Relaxed structures: Fm-3m Al(111) on I4/mmm Li2CN2(101)

5 cells of Al(111) on 2 of Li2CN2(101), with [1-21] along [11-1]; the film is strained by +4.0% and −3.5% in the plane and +0.2% along its normal. The learned potential PET-MAD placed the film on the substrate, for up to three pairs of terminations. DFT then relaxed up to 6 Å on each side of the interface, with the rest of the substrate held and the rest of the film rigid, and the same atoms of each slab alone.

The interface (30 Al, 12 C, 24 Li and 24 N atoms), relaxed in r2SCAN+rVV10:
90
Lattice="-1.8176 4.7268 0 -5.4528 -4.7268 0 0 0 46.08" pbc="T T F"
Li -3.635 -0.451 6.8
Li -1.818 4.276 6.8
N -5.45 -1.202 7.092
N -1.815 -1.202 7.092
C -5.452 -2.347 7.518
C -3.634 2.38 7.518
N -5.453 -3.498 7.953
N -3.635 1.228 7.953
Li -5.452 0.399 8.354
Li -1.817 0.399 8.354
Li -5.455 -3.586 10.014
Li -3.638 1.141 10.014
N -5.454 0.27 10.406
N -1.819 0.27 10.406
C -5.454 -0.865 10.867
C -1.819 -0.865 10.867
N -5.453 -2 11.327
N -3.635 2.726 11.327
Li -3.635 -2.879 11.693
Li -1.818 1.848 11.693
Li -5.453 -2.18 13.371
Li -3.635 2.547 13.371
N -3.635 -3.058 13.737
N -1.818 1.669 13.737
C -5.453 0.533 14.21
C -1.818 0.533 14.21
N -5.453 -0.602 14.683
N -1.818 -0.603 14.683
Li -3.635 -1.481 15.049
Li -1.818 3.246 15.049
Li -5.453 -0.782 16.727
Li -1.818 -0.782 16.727
N -3.635 -1.66 17.093
N -1.818 3.067 17.093
C -3.635 -2.796 17.566
C -1.818 1.931 17.566
N -5.453 0.795 18.039
N -1.818 0.795 18.039
Li -3.635 -0.083 18.404
Li -1.818 4.644 18.404
Li -5.453 0.616 20.082
Li -1.818 0.616 20.082
N -1.824 4.464 20.449
N -3.63 -0.244 20.462
C -3.651 -1.391 20.901
C -1.803 3.338 20.938
N -3.669 -2.539 21.336
N -1.786 2.213 21.431
Li -3.625 1.374 21.742
Li -5.467 -3.42 21.76
Li -3.652 -2.687 23.353
Li -1.82 2.085 23.521
N -3.639 1.316 23.786
N -5.464 -3.603 23.86
C -3.669 0.123 24.098
C -5.464 -4.667 24.446
N -3.7 -1.056 24.395
Li -3.801 2.864 25.048
N -1.831 3.692 25.044
Li -5.32 -1.858 25.152
Al -1.883 3.694 27.115
Al -2.257 0.858 27.682
Al -5.151 -2.961 27.768
Al -2.568 -1.981 27.801
Al -4.822 -0.116 27.751
Al -1.604 -0.664 30.021
Al -6.36 0.25 30.032
Al -1.286 2.189 29.992
Al -4.173 -1.629 30.06
Al -3.802 1.205 30.051
Al -5.728 -1.279 32.322
Al -3.183 -0.334 32.322
Al -0.638 0.612 32.322
Al -5.364 1.557 32.322
Al -2.819 2.502 32.322
Al -5.122 -2.855 34.624
Al -2.577 -1.909 34.624
Al -4.758 -0.019 34.624
Al -2.213 0.927 34.624
Al -1.85 3.763 34.624
Al -4.17 -1.539 36.915
Al -1.626 -0.594 36.915
Al -6.351 0.352 36.915
Al -3.807 1.297 36.915
Al -1.262 2.243 36.915
Al -3.576 -3.076 39.234
Al -5.757 -1.186 39.234
Al -3.212 -0.24 39.234
Al -0.668 0.705 39.234
Al -2.849 2.596 39.234

The slab of I4/mmm Li2CN2(101) alone (12 C, 24 Li and 24 N atoms), relaxed in r2SCAN+rVV10:
60
Lattice="-1.8176 4.7268 0 -5.4528 -4.7268 0 0 0 32" pbc="T T F"
Li -3.635 -0.451 6.914
Li -1.818 4.276 6.914
N -5.45 -1.202 7.206
N -1.815 -1.202 7.206
C -5.452 -2.347 7.632
C -3.634 2.38 7.632
N -5.453 -3.498 8.067
N -3.635 1.228 8.067
Li -5.452 0.399 8.468
Li -1.817 0.399 8.468
Li -5.455 -3.586 10.129
Li -3.638 1.141 10.129
N -5.454 0.27 10.52
N -1.819 0.27 10.52
C -5.454 -0.865 10.981
C -1.819 -0.865 10.981
N -5.453 -2 11.441
N -3.635 2.726 11.441
Li -3.635 -2.879 11.807
Li -1.818 1.848 11.807
Li -5.453 -2.18 13.485
Li -3.635 2.547 13.485
N -3.635 -3.058 13.851
N -1.818 1.669 13.851
C -5.453 0.533 14.324
C -1.818 0.533 14.324
N -5.453 -0.602 14.797
N -1.818 -0.603 14.797
Li -3.635 -1.481 15.163
Li -1.818 3.246 15.163
Li -5.453 -0.782 16.841
Li -1.818 -0.782 16.841
N -3.635 -1.66 17.206
N -1.818 3.067 17.206
C -3.635 -2.796 17.68
C -1.818 1.931 17.68
N -5.453 0.795 18.153
N -1.818 0.795 18.153
Li -3.635 -0.083 18.518
Li -1.818 4.644 18.518
Li -5.453 0.616 20.196
Li -1.818 0.616 20.196
N -3.635 -0.253 20.568
N -1.817 4.474 20.568
C -3.635 -1.392 21.027
C -1.817 3.335 21.027
N -3.635 -2.53 21.488
N -1.817 2.197 21.488
Li -5.452 -3.392 21.872
Li -3.635 1.335 21.872
Li -3.635 -2.656 23.533
Li -1.817 2.07 23.533
N -5.452 -3.48 23.943
N -3.635 1.247 23.943
C -5.452 -4.637 24.368
C -3.635 0.09 24.368
N -3.635 -1.062 24.782
N -1.817 3.665 24.782
Li -5.452 -1.803 25.071
Li -3.635 2.924 25.071

The strained slab of Fm-3m Al(111) alone (30 Al atoms), relaxed in r2SCAN+rVV10:
30
Lattice="-1.8176 4.7268 0 -5.4528 -4.7268 0 0 0 25.6" pbc="T T F"
Al -5.187 -2.897 7.025
Al -2.643 -1.952 7.025
Al -4.824 -0.061 7.024
Al -2.279 0.884 7.024
Al -1.915 3.72 7.024
Al -4.211 -1.606 9.363
Al -1.666 -0.661 9.363
Al -6.392 0.285 9.363
Al -3.847 1.23 9.363
Al -1.303 2.175 9.363
Al -5.783 -1.247 11.649
Al -3.239 -0.302 11.649
Al -0.694 0.643 11.649
Al -5.42 1.589 11.649
Al -2.875 2.534 11.649
Al -5.178 -2.823 13.95
Al -2.633 -1.877 13.95
Al -4.814 0.013 13.95
Al -2.269 0.959 13.95
Al -1.906 3.795 13.95
Al -4.226 -1.507 16.242
Al -1.682 -0.562 16.242
Al -6.407 0.384 16.242
Al -3.863 1.329 16.242
Al -1.318 2.275 16.242
Al -3.632 -3.044 18.561
Al -5.813 -1.154 18.561
Al -3.268 -0.208 18.561
Al -0.724 0.737 18.561
Al -2.905 2.628 18.561
